Relaxed structures from a DFT study of the aqueous cleavage of the Hf-O bond of Hf(OH)3-OAl(OH)2(H2O) (a cluster model of doped or mixed HfO2) by HF; 3 further explicit waters

They can include metastable forms and fragments. Learned potentials proposed many of the starting structures.

The reactants' complex (1 Al, 1 F, 14 H, 1 Hf and 10 O atoms, singlet), relaxed in B3LYP-D4 in a continuum of water:
27
pbc="F F F"
O -1.862 1.206 1.702
Al -1.86 -0.482 1.175
O -3.372 -1.192 0.689
O -1.082 -1.459 2.436
O -0.652 -0.407 -0.163
Hf 1.44 0.139 -0.176
O 3.206 0.784 0.439
O 1.149 1.501 -1.793
O 1.367 -1.094 1.684
F 0.091 0.816 -3.782
O 1.961 -1.326 -1.413
O 0.582 1.87 1.076
O -1.512 -0.902 -2.632
H -2.231 1.43 2.568
H -3.9 -0.741 0.016
H -1.329 -2.391 2.509
H -0.993 -0.627 -1.08
H 1.954 -0.849 2.416
H 0.647 1.19 -2.763
H 0.452 -1.316 2.075
H 3.65 1.196 1.19
H -1.268 -1.797 -2.912
H 2.83 -1.572 -1.758
H 1.111 2.17 1.831
H -0.365 1.733 1.407
H -0.92 -0.294 -3.15
H 0.904 2.417 -1.592

The products' complex (1 Al, 1 F, 14 H, 1 Hf and 10 O atoms, singlet), relaxed in B3LYP-D4 in a continuum of water:
27
pbc="F F F"
O -1.121 -2.129 -0.673
Al -0.613 -2.446 0.996
O 1.069 -1.875 1.078
O -0.857 -4.09 1.542
O -1.552 -1.346 2.02
Hf -0.108 2.004 -0.183
O 0.336 3.384 1.165
O 1.203 0.662 0.996
O -1.725 0.998 1.011
F -1.664 2.965 -0.972
O 1.832 0.342 -3.095
O 1.271 2.507 -1.593
O -0.319 0.193 -1.443
H -2.023 -2.354 -0.939
H 1.737 -2.313 0.532
H -0.392 -4.8 1.08
H 1.175 -0.37 1.006
H 0.951 3.55 1.89
H 1.495 0.954 1.873
H -1.652 0.071 1.446
H -2.651 1.123 0.754
H -0.672 -0.718 -1.149
H 1.636 0.487 -4.033
H 1.782 1.239 -2.673
H 1.866 3.263 -1.491
H 0.39 0.045 -2.119
H -1.394 -1.346 2.974

An intermediate (1 Al, 1 F, 14 H, 1 Hf and 10 O atoms, singlet), relaxed in B3LYP-D4 in a continuum of water:
27
pbc="F F F"
O -2.323 -2.135 -3.085
Al -1.368 -1.551 -1.754
O -1.866 -1.973 -0.112
O 0.333 -1.993 -1.938
O -1.4 0.261 -1.627
Hf -0.262 1.616 -0.295
O -1.16 0.178 1.208
O 0.765 2.332 1.311
O 1.308 0.047 -0.547
F -1.868 2.777 -0.121
O 2.431 -0.965 1.656
O 0.541 2.673 -1.777
O 0.692 0.457 3.201
H -3.283 -2.023 -3.052
H -1.663 -2.856 0.225
H 0.694 -2.083 -2.831
H 1.758 -0.314 0.271
H -1.43 -0.723 0.848
H 1.547 2.893 1.217
H 1.063 -0.747 -1.111
H 0.791 1.291 2.664
H 1.91 -0.515 2.363
H -1.846 0.734 -2.346
H -0.639 0.058 2.035
H 1.323 2.513 -2.321
H 0.606 0.721 4.128
H 3.346 -0.675 1.789

An intermediate (1 Al, 1 F, 14 H, 1 Hf and 10 O atoms, singlet), relaxed in B3LYP-D4 in a continuum of water:
27
pbc="F F F"
O -1.122 1.961 0.691
Al 0.223 1.767 1.855
O 0.896 3.318 2.344
O -0.315 0.931 3.326
O 1.341 0.684 1.053
Hf 1.52 -0.432 -0.52
O -0.223 0.692 -1.364
O 2.831 0.575 -1.671
O 0.99 -1.821 -2.295
F 2.85 -1.808 0.062
O -1.555 -1.15 -2.934
O -0.1 -1.802 0.286
O -1.203 -1.468 2.629
H -1.554 2.822 0.615
H 1.176 3.922 1.644
H -0.9 1.409 3.929
H 0.073 -1.702 -2.655
H -0.701 1.228 -0.645
H 2.898 1.538 -1.727
H 1.593 -1.799 -3.054
H -2.167 -1.416 2.545
H -2.269 -1.701 -2.574
H -0.914 -0.558 2.942
H -0.878 0.181 -1.889
H -0.135 -2.743 0.062
H -0.535 -1.681 1.191
H -1.82 -0.948 -3.846
